Hexagonal Ta6Ge2P from first principles

This crystal was built from V6Ge2P (P-62m; itself a constructed crystal) by replacing V by Ta.

Structure relaxed by r2SCAN in our DFT code. Also run on that structure: the hybrid HSE06 (our DFT code). Relaxed separately: PBEsol (our DFT code).

Computing times, on virtual CPUs of a shared AMD EPYC server
Method | k-points | One run
r2SCAN (our DFT code) | 6×6×11 | 74 s on 1 CPU
r2SCAN (GPAW) | 6×6×11 | not given
PBEsol (our DFT code) | 6×6×11 | 52 s on 1 CPU
r2SCAN-L (VASP) | 6×6×11 | not given
HSE06 (our DFT code) | 6×6×10 | 2.1 min on 8 CPUs
One run is the wall time to compute the 9-atom cell from scratch, at fixed geometry with those k-points, plus any analysis of its bands, orbitals and charges, which differs between methods.

The formation energy's elemental references include orthorhombic P. HSE06 tends to make a metal's bands too wide and its moments too large, so a GGA is often nearer to measurement. The density of states is a broadened average over interpolated bands, and can be 20% or more from the value at the Fermi level itself.

Formation energy (eV/atom): r2SCAN gives −0.464, PBEsol gives −0.487
Volume per atom (Å³): r2SCAN gives 16.30, PBEsol gives 16.07
Bulk modulus (GPa): PBEsol gives 221
Density of states at E_F (states/eV per atom): r2SCAN gives 0.81, HSE06 gives 0.71, PBEsol gives 0.83
Shear modulus (GPa): PBEsol gives 90
Debye temperature from elasticity (K): PBEsol gives 329

It has no band gap in r2SCAN, and the states at the Fermi level are mainly Ta d. It has none in HSE06 either.

At 0 K, PBEsol finds an imaginary vibration in a supercell of 144 atoms, which may only come from too few k-points.

The crystal is hexagonal (P-62m). Its primitive cell in JSON:
{"lattice_angstrom": [[7.1088, 0.0, 0.0], [-3.5544, 6.1564, 0.0], [0.0, 0.0, 3.3529]], "species": ["P", "Ta", "Ta", "Ta", "Ta", "Ta", "Ta", "Ge", "Ge"], "fractional": [[0.0, 0.0, 0.5], [0.2547, 0.0, 0.0], [0.7453, 0.7453, 0.0], [0.0, 0.2547, 0.0], [0.6035, 0.0, 0.5], [0.3965, 0.3965, 0.5], [0.0, 0.6035, 0.5], [0.3333, 0.6667, 0.0], [0.6667, 0.3333, 0.0]]}